Relaxed structures from a DFT study of these cases:
- an O vacancy with added S near the interface of amorphous Al2O3 on amorphous InGa3Zn2O8
- an O vacancy near the interface of amorphous Al2O3 on amorphous InGa3Zn2O8

They can include metastable forms and reference structures, such as a clean host or a free molecule. Learned potentials proposed many of the starting structures, and made any amorphous part.

A periodic cell (Al52Ga30In10O157SZn20, charge +2), relaxed in r2SCAN:
270
Lattice="11 0 0 0 11 0 0 0 25.3497" pbc="T T T"
Ga 8.354 3.895 0.237
O 7.86 9.374 0.216
O 0.275 9.898 0.272
In 2.507 3.908 0.434
Zn 7.538 0.318 0.717
Zn 3.595 0.69 0.696
O 5.59 7.187 0.69
Ga 9.58 9.092 0.921
Ga 5.537 5.231 0.961
Ga 3.438 7.34 1.002
O 5.796 3.199 1.215
O 3.681 5.466 1.168
O 8.937 5.462 1.152
O 1.515 7.721 1.195
In 10.976 6.188 1.256
O 8.976 2.826 1.625
O 0.363 0.989 1.748
O 2.996 2.307 1.679
Zn 10.923 2.87 1.7
O 3.301 10.093 1.709
Zn 1.45 9.703 1.877
O 8.971 10.554 2.129
O 6.263 0.367 2.199
O 0.78 4.466 2.333
O 9.855 7.798 2.319
Ga 6.034 2.111 2.633
O 6.013 5.523 2.793
Zn 8.292 6.428 2.75
O 3.933 7.825 2.776
Ga 10.285 0.385 3.127
O 7.244 8.018 3.083
Zn 8.677 3.73 3.257
Ga 5.618 7.294 3.33
Ga 3.869 9.879 3.427
Ga 2.829 2.043 3.459
In 7.284 10.024 3.472
O 0.374 9.84 3.563
O 4.648 2.579 3.879
Zn 4.763 4.608 3.891
O 0.943 6.731 3.869
Ga 10.707 8.089 3.939
O 7.269 2.5 3.954
O 2.896 0.37 4.104
Ga 1.262 4.834 4.078
O 10.028 1.864 4.245
O 8.729 5.282 4.303
Zn 2.786 7.159 4.314
O 5.417 9.809 4.41
O 1.754 2.962 4.594
O 3.106 5.232 4.692
O 8.639 10.723 4.931
O 2.94 8.937 5.02
Zn 1.599 10.383 5.046
Ga 8.338 1.572 5.177
O 5.154 7.257 5.156
Ga 5.505 2.515 5.568
O 5.905 4.324 5.621
O 10.063 8.06 5.627
Zn 10.769 2.899 5.8
O 0.532 4.723 5.834
Ga 4.599 8.885 5.955
O 6.695 1.25 6.175
In 7.822 5.03 6.203
Zn 4.811 5.901 6.404
O 8.82 2.907 6.46
In 2.464 3.913 6.524
Zn 10.757 6.369 6.551
O 0.614 10.389 6.641
In 9.116 9.621 6.677
O 4.071 2.48 6.761
O 4.505 10.481 6.985
O 7.076 9.23 7.17
Ga 6.277 10.858 7.344
O 0.995 2.468 7.415
O 1.374 7.09 7.395
O 9.184 5.847 7.48
Zn 1.687 0.642 7.611
O 6.324 6.081 7.65
Ga 0.919 8.802 7.639
O 3.669 5.127 7.774
O 4.21 8.074 7.777
O 8.887 0.271 8.125
In 8.027 2.205 8.369
O 10.197 8.883 8.362
Ga 4.475 1.967 8.478
O 6.13 1.159 8.724
Zn 2.862 6.753 8.671
In 6.185 7.893 8.715
Ga 3.868 9.807 8.678
O 2.04 9.558 8.849
O 3.159 0.789 8.896
O 7.104 3.986 8.889
Ga 5.434 4.868 8.899
Ga 0.372 2.719 9.157
Zn 8.79 5.056 9.153
O 9.645 3.236 9.469
O 4.511 3.333 9.706
O 5.461 9.715 9.655
Ga 9.6 0.003 9.838
O 0.231 0.948 9.824
O 1.571 3.958 9.821
Ga 9.583 7.983 9.779
O 4.925 6.326 9.991
O 7.8 7.677 9.956
Zn 1.875 0.026 10.29
O 9.973 6.274 10.367
Zn 6.327 0.226 10.559
O 8.212 1.038 10.632
O 2.041 6.936 10.582
Ga 3.038 3.33 10.797
O 9.917 9.495 10.945
In 0.697 5.414 11.161
O 2.967 9.81 11.278
Zn 8.102 6.498 11.449
O 2.492 1.714 11.52
In 9.145 2.691 11.573
Ga 4.45 6.277 11.745
O 7.992 4.55 11.783
Ga 2.199 8.286 11.856
O 10.956 3.545 12.05
O 3.388 4.69 12.035
O 5.399 0.991 12.103
Zn 3.714 0.139 12.467
O 6.173 6.471 12.564
Ga 1.105 1.397 12.759
Ga 9.9 9.104 12.781
O 10.319 0.988 12.854
O 3.599 7.502 12.875
O 8.531 7.827 12.888
O 0.643 8.301 12.993
Al 7.031 4.952 13.205
O 0.46 5.653 13.278
Ga 6.189 1.95 13.404
O 5.777 3.725 13.448
O 2.032 10.97 13.516
O 8.17 2.046 13.627
Ga 6.846 8.115 13.655
Al 0.247 3.999 13.806
Zn 3.861 4.054 13.756
O 6.626 9.927 13.781
O 1.423 2.692 13.979
Al 0.621 7.048 14.294
S 8.705 3.528 14.361
O 9.738 9.894 14.442
Ga 9.585 0.743 14.626
O 7.415 5.871 14.715
Al 3.746 7.507 14.699
O 4.176 5.696 14.971
O 5.607 1.408 15.101
O 5.689 7.643 15.107
O 3.398 9.249 15.125
O 2.091 6.829 15.185
Al 2.059 10.44 15.176
Al 6.508 10.805 15.277
O 10.289 7.224 15.423
O 3.294 3.417 15.538
O 0.824 4.304 15.64
Al 5.801 5.86 15.709
Al 1.512 2.513 15.797
Al 2.508 5.168 15.817
O 8.104 0.328 15.911
O 10.561 1.867 15.885
Al 8.666 6.525 15.863
Al 9.981 8.95 16.012
O 2.32 0.952 16.054
O 8.246 8.279 16.115
O 0.698 9.648 16.056
Al 4.814 2.69 16.189
O 5.832 4.155 16.438
O 5.763 9.821 16.515
Al 9.621 3.28 16.576
O 8.953 4.983 16.737
Al 6.598 8.258 16.821
Al 4.12 9.304 16.765
O 4.216 7.602 17.126
O 7.982 2.709 17.181
O 6.826 6.381 17.153
Al 7.313 4.333 17.399
Al 7.97 1.023 17.566
O 2.65 5.293 17.565
O 2.941 10.166 17.618
O 4.397 1.924 17.676
O 1.586 2.606 17.751
Al 1.21 9.586 17.791
Al 2.758 0.994 17.92
O 10.292 9.058 18.114
Al 2.981 6.945 18.18
O 1.499 7.895 18.2
O 10.268 3.362 18.254
O 6.562 0.465 18.411
Al 1.388 4.317 18.424
O 9.464 0.718 18.463
O 6.948 8.496 18.539
O 1.004 0.208 18.578
Al 10.995 1.757 18.584
O 0.207 5.613 18.555
Al 10.874 7.346 18.927
Al 9.561 4.963 19.022
Al 7.352 6.785 18.966
O 9.113 6.776 18.968
O 7.602 4.768 19.085
Al 5.217 1.479 19.242
Al 9.569 10.182 19.372
O 4.74 9.308 19.614
Al 6.445 9.946 19.571
O 3.462 0.897 19.672
O 3.539 6.736 19.809
O 6.059 2.856 20.139
O 2.015 4.219 20.119
O 6.039 6.394 20.099
O 0.579 1.887 20.265
O 8.095 10.121 20.272
Al 1.102 0.131 20.49
Al 6.205 4.649 20.565
Al 4.968 7.797 20.615
O 2.177 9.7 20.578
O 5.755 0.411 20.689
O 9.878 4.672 20.726
O 0.287 7.417 20.652
Al 3.856 10.424 20.701
O 10.569 10.286 20.779
Al 3.044 5.475 20.907
Al 1.409 2.997 21.294
O 4.468 4.555 21.418
O 6.368 8.675 21.418
Al 6.66 1.763 21.513
Al 1.808 8.13 21.545
Al 0.144 5.793 21.601
O 3.687 8.202 21.876
Al 7.728 9.591 21.927
O 8.338 2.332 21.976
O 7.267 4.859 22.04
O 1.898 6.247 21.985
Al 8.932 4.171 22.171
O 1.11 0.393 22.28
O 2.786 2.418 22.28
O 0.535 3.985 22.421
O 3.984 10.895 22.509
Al 10.726 10.174 22.609
Al 4.224 3.355 22.697
O 9.2 9.047 22.739
O 9.868 6.014 22.807
O 7.2 0.11 22.864
O 5.712 2.424 22.867
O 0.903 8.811 23.035
Al 2.572 0.799 23.075
Al 6.648 5.76 23.449
O 5.084 6.398 23.358
Al 8.547 1.383 23.49
Al 4.28 7.907 23.486
Al 5.458 10.815 23.535
Al 9.329 7.462 23.572
O 10.041 0.483 23.878
O 9.322 3.724 23.947
O 7.645 7.119 24.021
Al 0.085 3.975 24.093
O 5.493 9.129 24.081
O 4.112 3.485 24.447
O 2.962 8.021 24.64
O 2.153 0.549 24.723
Al 5.763 2.59 24.793
O 6.692 4.583 24.828
Al 1.13 8.382 24.789
O 5.178 0.855 24.926
O 7.583 1.921 24.887
O 0.964 5.181 25.009
O 10.341 7.7 25.004
O 0.569 2.606 25.094
Al 6.653 8.199 25.062
Al 0.446 0.759 25.241

A periodic cell (Al52Ga30In10O157SZn20, charge +4, net moment 2 μB), relaxed in r2SCAN:
270
Lattice="11 0 0 0 11 0 0 0 25.3497" pbc="T T T"
O 7.915 9.381 0.221
Ga 8.332 3.856 0.254
O 0.324 9.891 0.318
In 2.537 3.865 0.436
O 5.522 7.103 0.428
Zn 7.641 0.339 0.687
Zn 3.669 0.633 0.71
Ga 5.56 5.203 0.926
Ga 9.626 9.075 0.942
Ga 3.451 7.272 1.016
O 8.941 5.434 1.087
O 5.918 3.22 1.197
O 3.702 5.403 1.224
O 1.55 7.701 1.23
In 10.99 6.165 1.254
O 9.016 2.785 1.626
O 3.062 2.264 1.66
Zn 10.952 2.849 1.735
O 0.438 0.978 1.824
O 3.326 10.072 1.752
Zn 1.48 9.665 1.939
O 6.304 0.339 2.122
O 9.038 10.552 2.118
O 0.789 4.462 2.331
O 9.87 7.751 2.328
Ga 6.072 2.07 2.593
O 6.05 5.523 2.746
Zn 8.291 6.346 2.716
O 4.004 7.775 2.758
O 7.247 7.99 2.896
Ga 10.325 0.347 3.179
Zn 8.706 3.602 3.297
Ga 2.833 1.97 3.427
Ga 5.671 7.269 3.367
In 7.322 9.986 3.379
Ga 3.898 9.863 3.463
O 0.389 9.781 3.621
O 4.663 2.517 3.807
Zn 4.776 4.537 3.787
O 0.98 6.709 3.89
O 7.276 2.394 3.967
Ga 10.708 8.028 3.955
Ga 1.285 4.822 4.066
O 2.883 0.325 4.158
O 9.991 1.817 4.3
O 8.731 5.201 4.277
Zn 2.816 7.144 4.259
O 5.487 9.735 4.364
O 1.788 2.968 4.523
O 3.18 5.234 4.7
O 8.644 10.622 4.894
O 3.048 8.883 5.02
Zn 1.647 10.255 5.125
Ga 8.302 1.455 5.245
O 5.32 7.202 5.192
Ga 5.505 2.414 5.5
O 5.89 4.235 5.552
O 9.972 7.879 5.607
Zn 10.67 2.906 5.798
O 0.508 4.675 5.797
Ga 4.741 8.852 5.96
In 7.797 4.917 6.147
O 6.653 1.144 6.163
Zn 4.741 5.79 6.282
O 8.742 2.835 6.539
In 2.429 3.785 6.473
Zn 10.675 6.242 6.581
In 9.018 9.419 6.596
O 0.519 10.176 6.644
O 4.038 2.39 6.651
O 4.595 10.431 7
O 6.976 9.026 7.093
O 0.897 2.429 7.34
Ga 6.401 10.766 7.426
O 9.092 5.713 7.521
O 1.21 6.977 7.517
Zn 1.416 0.553 7.615
O 6.259 5.916 7.577
O 3.633 5.041 7.665
O 4.178 7.994 7.687
Ga 0.785 8.691 7.778
O 8.578 0.112 7.93
Ga 4.381 1.787 8.334
In 7.936 2.163 8.488
O 10.011 8.85 8.51
Zn 2.86 6.684 8.569
Ga 3.814 9.729 8.606
O 6.052 1.108 8.745
In 6.11 7.761 8.677
O 3.027 0.656 8.757
Ga 5.347 4.751 8.872
O 2.011 9.341 8.936
Ga 0.223 2.61 9.075
O 7.056 3.983 9.115
Zn 8.735 5.029 9.284
O 0.138 0.716 9.382
O 4.408 3.206 9.54
O 9.558 3.114 9.636
O 5.425 9.595 9.601
Ga 9.511 10.698 9.553
O 1.454 3.784 9.778
O 4.763 6.258 9.827
O 7.686 7.416 10.028
Ga 9.494 7.788 9.976
Zn 1.794 0.012 10.241
O 8.182 0.809 10.427
O 10.027 6.094 10.394
Zn 6.217 0.135 10.561
O 2.162 6.759 10.559
Ga 2.994 3.18 10.672
O 9.7 9.374 10.97
In 0.773 5.243 11.145
O 2.909 9.845 11.248
O 2.493 1.598 11.42
Ga 4.097 6.1 11.55
In 9.203 2.166 11.671
Ga 2.227 8.262 11.653
Zn 7.179 7.11 11.803
O 3.149 4.516 11.948
O 10.68 0.612 12.178
O 5.355 0.69 12.181
O 10.981 3.195 12.216
O 5.805 5.894 12.272
Zn 3.634 0.035 12.55
O 8.082 4.321 12.609
Ga 10.47 9.83 12.608
Ga 1.191 1.514 12.744
O 3.548 7.477 12.722
O 0.696 8.385 12.785
O 0.679 5.546 13.24
O 8.066 1.716 13.397
O 5.518 3.294 13.414
Al 6.444 4.751 13.395
S 9.275 5.023 13.396
O 7.959 7.792 13.388
O 1.954 0.02 13.604
Ga 6.186 1.479 13.632
Zn 3.646 3.707 13.696
Al 0.287 3.846 13.906
O 1.772 2.794 13.976
Al 0.662 7.111 14.067
Ga 6.873 8.921 14.307
O 9.697 10.242 14.255
Al 3.711 7.552 14.496
O 6.532 10.654 14.453
Ga 9.154 1.028 14.704
O 6.969 5.627 14.837
O 4.109 5.78 14.921
Al 8.544 6.69 14.98
O 10.215 7.489 14.95
O 5.532 7.842 15.016
O 10.354 2.471 15.111
O 2.028 6.945 15.114
O 3.371 9.267 15.079
Al 2.053 10.478 15.274
O 5.584 1.694 15.469
Al 9.951 9.119 15.632
O 3.299 3.597 15.718
O 0.788 4.341 15.707
Al 2.539 5.348 15.83
Al 1.765 2.661 15.872
O 8.183 8.497 15.887
Al 5.53 6.155 15.966
O 2.26 1.01 16.121
O 0.593 9.723 16.081
Al 6.439 0.313 16.207
O 8.292 0.465 16.233
O 9.06 5.383 16.252
Al 9.935 3.807 16.384
Al 4.809 2.967 16.454
Al 4.135 9.164 16.702
O 8.252 3.09 16.759
O 5.72 4.434 16.754
O 5.769 9.789 16.845
Al 7.476 4.703 17.044
O 4.228 7.459 17.137
Al 6.868 8.421 17.096
O 6.83 6.631 17.211
O 2.922 10.107 17.508
Al 8.202 1.578 17.641
O 2.612 5.385 17.598
O 4.221 2.079 17.833
O 1.564 2.691 17.772
Al 1.141 9.601 17.841
Al 2.77 0.938 17.981
O 6.574 1.054 17.968
O 10.335 3.528 18.153
Al 3.008 6.977 18.31
O 1.53 7.93 18.28
O 10.376 9.16 18.393
Al 1.391 4.407 18.462
O 1.05 0.287 18.591
O 9.521 0.983 18.634
O 0.23 5.714 18.647
Al 0.079 1.914 18.651
O 7.803 4.852 18.819
O 7.205 8.561 18.763
Al 7.447 6.747 19.022
Al 10.885 7.454 19.048
Al 9.608 5.044 19.123
Al 5.248 1.532 19.218
O 9.183 6.845 19.229
Al 9.59 10.353 19.467
O 3.517 0.732 19.708
O 4.813 9.141 19.761
O 3.591 6.733 19.941
Al 6.491 9.737 19.93
O 6.125 6.35 20.132
O 6.125 2.894 20.161
O 2.021 4.261 20.163
O 0.639 1.945 20.317
O 8.151 10.255 20.394
Al 1.143 0.172 20.512
O 5.966 0.435 20.482
O 2.088 9.644 20.538
Al 6.156 4.629 20.631
Al 3.782 10.217 20.735
O 9.954 4.626 20.785
O 0.323 7.394 20.791
Al 5.057 7.652 20.908
O 10.579 10.423 20.884
Al 3.059 5.463 20.977
Al 1.475 3.02 21.349
Al 6.767 1.727 21.49
O 4.476 4.528 21.46
O 6.506 8.736 21.51
Al 1.818 8.164 21.63
Al 0.189 5.751 21.7
O 8.412 2.362 21.944
O 7.297 4.863 22.036
O 3.66 8.411 21.95
Al 7.875 9.678 22.049
O 1.948 6.28 22.068
Al 8.945 4.174 22.181
O 1.222 0.401 22.299
O 2.84 2.415 22.309
O 0.639 4.017 22.489
O 4.101 10.947 22.455
Al 4.284 3.305 22.705
Al 10.806 10.24 22.675
O 5.773 2.393 22.843
O 5.218 6.663 22.839
O 9.309 9.067 22.83
O 7.247 0.178 22.876
O 9.87 5.951 22.884
Al 2.676 0.791 23.093
O 0.958 8.856 23.103
Al 6.658 5.842 23.381
Al 8.725 1.6 23.536
Al 4.316 8.011 23.531
Al 5.535 10.882 23.531
Al 9.371 7.452 23.608
O 10.129 0.55 23.927
O 9.372 3.57 23.939
O 7.666 7.16 24.01
Al 0.126 3.946 24.136
O 5.527 9.205 24.13
O 4.18 3.536 24.441
O 2.225 0.516 24.736
O 6.681 4.625 24.741
O 2.988 7.952 24.658
Al 5.813 2.612 24.771
Al 1.168 8.38 24.834
O 5.199 0.904 24.917
O 7.62 1.968 24.894
O 0.996 5.171 25.025
O 10.39 7.684 25.032
O 0.652 2.595 25.144
Al 6.692 8.234 25.07
Al 0.533 0.746 25.298

A periodic cell (Al52Ga30In10O157SZn20, charge +2), relaxed in r2SCAN:
270
Lattice="11 0 0 0 11 0 0 0 25.3497" pbc="T T T"
O 7.887 9.363 0.222
Ga 8.328 3.891 0.307
O 0.304 9.901 0.318
In 2.524 3.878 0.473
O 5.576 7.151 0.62
Zn 7.601 0.309 0.668
Zn 3.646 0.637 0.719
Ga 9.606 9.076 0.944
Ga 5.545 5.207 0.958
Ga 3.456 7.318 1.021
O 8.978 5.45 1.123
O 5.873 3.184 1.203
O 3.694 5.441 1.189
O 1.54 7.722 1.224
In 0.016 6.184 1.285
O 8.995 2.789 1.635
O 3.038 2.257 1.676
O 3.318 10.047 1.722
O 0.401 0.973 1.828
Zn 10.934 2.844 1.751
Zn 1.462 9.69 1.941
O 6.288 0.325 2.127
O 9.013 10.55 2.114
O 0.82 4.438 2.312
O 9.872 7.769 2.334
Ga 6.057 2.056 2.607
O 6.041 5.49 2.777
Zn 8.31 6.353 2.755
O 3.977 7.78 2.782
O 7.271 7.973 3.007
Ga 10.289 0.343 3.199
Zn 8.708 3.588 3.332
Ga 5.659 7.255 3.353
Ga 3.885 9.82 3.441
In 7.308 9.986 3.404
Ga 2.835 1.968 3.451
O 0.382 9.795 3.622
O 4.66 2.507 3.83
O 0.973 6.696 3.837
Zn 4.791 4.54 3.866
O 7.272 2.382 3.966
Ga 10.724 8.031 3.961
O 2.887 0.299 4.119
Ga 1.292 4.795 4.058
O 9.983 1.853 4.289
O 8.731 5.194 4.293
Zn 2.816 7.11 4.306
O 5.466 9.732 4.361
O 1.761 2.922 4.548
O 3.131 5.19 4.648
O 8.69 10.641 4.872
O 3.013 8.872 5.026
Zn 1.65 10.278 5.122
O 5.251 7.176 5.169
Ga 8.307 1.465 5.257
Ga 5.51 2.397 5.521
O 5.905 4.214 5.589
O 10.024 7.911 5.625
Zn 10.675 2.918 5.826
O 0.518 4.682 5.784
Ga 4.71 8.827 5.946
O 6.656 1.099 6.132
In 7.804 4.946 6.183
Zn 4.795 5.797 6.374
O 8.742 2.831 6.545
In 2.442 3.81 6.478
Zn 10.725 6.254 6.612
In 9.072 9.464 6.606
O 4.038 2.376 6.657
O 0.549 10.22 6.652
O 4.6 10.414 6.979
O 7.042 9.043 7.101
O 0.917 2.448 7.364
Ga 6.395 10.752 7.423
O 9.151 5.695 7.5
O 1.284 7.011 7.482
Zn 1.465 0.58 7.636
O 6.323 5.905 7.636
O 3.614 5.034 7.691
O 4.217 7.988 7.694
Ga 0.83 8.712 7.762
O 8.654 0.15 7.941
Ga 4.414 1.82 8.352
In 7.981 2.17 8.521
O 10.064 8.893 8.498
Zn 2.895 6.668 8.602
Ga 3.853 9.718 8.599
O 6.086 1.116 8.722
In 6.168 7.749 8.669
O 3.079 0.667 8.772
Ga 5.45 4.767 8.936
O 2.049 9.365 8.924
Ga 0.281 2.632 9.114
O 7.123 3.955 9.225
Zn 8.79 5.035 9.262
O 0.203 0.734 9.423
O 9.613 3.121 9.645
O 4.465 3.222 9.562
O 5.487 9.607 9.559
Ga 9.569 10.733 9.576
O 1.501 3.82 9.803
O 4.802 6.277 9.851
Ga 9.555 7.812 9.946
O 7.752 7.428 10.036
Zn 1.854 -0.001 10.248
O 10.204 6.143 10.156
O 8.22 0.826 10.442
Zn 6.273 0.131 10.543
O 2.248 6.769 10.634
Ga 3.035 3.202 10.682
O 9.773 9.381 10.968
In 0.778 5.28 11.177
O 2.965 9.827 11.252
O 2.537 1.605 11.426
Ga 4.141 6.118 11.589
In 9.188 2.246 11.698
Ga 2.302 8.26 11.746
Zn 7.248 7.052 11.8
O 3.228 4.513 11.962
O 5.384 0.647 12.154
O 10.651 0.626 12.239
O 0.071 3.154 12.191
O 5.869 5.83 12.241
Zn 3.649 0.055 12.544
O 8.143 4.188 12.453
Ga 10.5 9.832 12.627
Ga 1.188 1.544 12.719
O 3.641 7.501 12.821
O 0.747 8.397 12.839
S 9.411 5.142 13.03
Al 6.575 4.603 13.242
O 0.899 5.56 13.277
O 8.068 1.662 13.406
O 5.536 3.228 13.379
O 8.017 7.753 13.38
O 1.96 0.028 13.581
Ga 6.205 1.416 13.614
Zn 3.669 3.669 13.676
Al 0.3 3.909 13.858
O 1.781 2.81 13.972
Al 0.722 7.108 14.111
Ga 7.018 8.903 14.335
O 9.674 10.193 14.262
O 6.534 10.604 14.444
Al 3.764 7.589 14.627
Ga 9.182 1.002 14.694
O 7.044 5.516 14.688
Al 8.648 6.476 14.817
O 4.138 5.802 14.958
O 10.228 7.44 14.953
O 10.36 2.472 15.094
O 3.399 9.319 15.133
O 2.064 6.987 15.198
O 5.671 7.814 15.159
Al 2.031 10.492 15.252
O 5.553 1.629 15.434
O 3.305 3.602 15.704
O 0.785 4.346 15.708
Al 9.908 9.063 15.652
Al 1.744 2.679 15.836
Al 2.563 5.349 15.824
Al 5.685 5.989 15.791
O 8.158 8.541 15.928
O 2.214 1.027 16.098
O 0.567 9.722 16.061
Al 6.441 0.282 16.187
O 8.286 0.47 16.223
O 9.057 5.346 16.249
Al 4.81 2.916 16.398
Al 9.958 3.803 16.362
O 5.797 4.328 16.647
O 8.307 3.07 16.795
Al 4.066 9.275 16.81
Al 6.667 8.306 16.946
O 5.71 9.838 16.869
Al 7.513 4.658 17.076
O 6.804 6.508 17.163
O 4.144 7.587 17.181
Al 8.187 1.561 17.631
O 2.561 5.39 17.585
O 2.841 10.2 17.565
O 4.21 2.087 17.802
O 1.565 2.68 17.774
Al 1.076 9.649 17.827
Al 2.698 1.027 17.978
O 6.557 1.079 17.961
O 10.394 3.582 18.155
Al 2.906 7.006 18.253
O 1.46 7.991 18.292
Al 1.311 4.426 18.443
O 10.313 9.198 18.371
O 0.974 0.31 18.616
O 7.018 8.486 18.65
O 9.485 1.028 18.665
Al 0.051 1.94 18.669
O 0.197 5.779 18.652
O 7.792 4.831 18.844
Al 7.383 6.734 18.974
Al 9.585 5.101 19.115
Al 10.822 7.505 19.076
Al 5.232 1.584 19.194
O 9.113 6.882 19.22
Al 9.558 10.386 19.454
O 3.428 0.865 19.714
O 4.7 9.225 19.665
Al 6.426 9.728 19.806
O 3.521 6.732 19.866
O 1.976 4.274 20.146
O 6.049 6.329 20.106
O 6.103 2.884 20.194
O 0.598 1.968 20.336
O 8.08 10.207 20.305
O 5.859 0.412 20.439
Al 1.098 0.195 20.534
O 2.108 9.705 20.608
Al 6.114 4.626 20.663
Al 4.937 7.712 20.67
Al 3.785 10.376 20.674
O 9.933 4.661 20.77
O 0.276 7.457 20.8
O 10.524 10.448 20.888
Al 3.01 5.486 20.956
Al 1.453 3.046 21.349
O 6.414 8.682 21.387
Al 6.721 1.671 21.541
O 4.428 4.549 21.452
Al 1.794 8.161 21.619
Al 0.165 5.805 21.676
O 3.678 8.245 21.915
O 8.384 2.359 21.975
Al 7.774 9.635 21.973
O 7.278 4.871 22.052
O 1.912 6.268 22.07
Al 8.94 4.201 22.167
O 1.153 0.439 22.322
O 2.813 2.438 22.325
O 4.033 10.924 22.45
O 0.581 4.013 22.485
Al 4.251 3.351 22.735
Al 10.748 10.246 22.676
O 7.089 0.12 22.761
O 9.226 9.078 22.798
O 5.74 2.431 22.857
O 9.844 5.957 22.882
Al 2.627 0.807 23.094
O 0.924 8.873 23.1
O 5.123 6.429 23.232
Al 6.673 5.786 23.455
Al 4.287 7.904 23.512
Al 5.465 10.805 23.523
Al 8.805 1.737 23.593
Al 9.35 7.469 23.598
O 10.101 0.561 23.951
O 9.36 3.577 23.958
O 7.658 7.145 24.02
Al 0.126 3.97 24.144
O 5.503 9.126 24.086
O 4.158 3.501 24.479
O 2.202 0.532 24.742
O 2.975 7.995 24.661
Al 5.789 2.564 24.781
O 6.727 4.607 24.822
Al 1.155 8.398 24.831
O 5.178 0.849 24.904
O 7.599 1.928 24.883
O 0.991 5.187 25.034
O 10.371 7.7 25.022
O 0.622 2.605 25.149
Al 6.666 8.207 25.076
Al 0.511 0.753 25.31
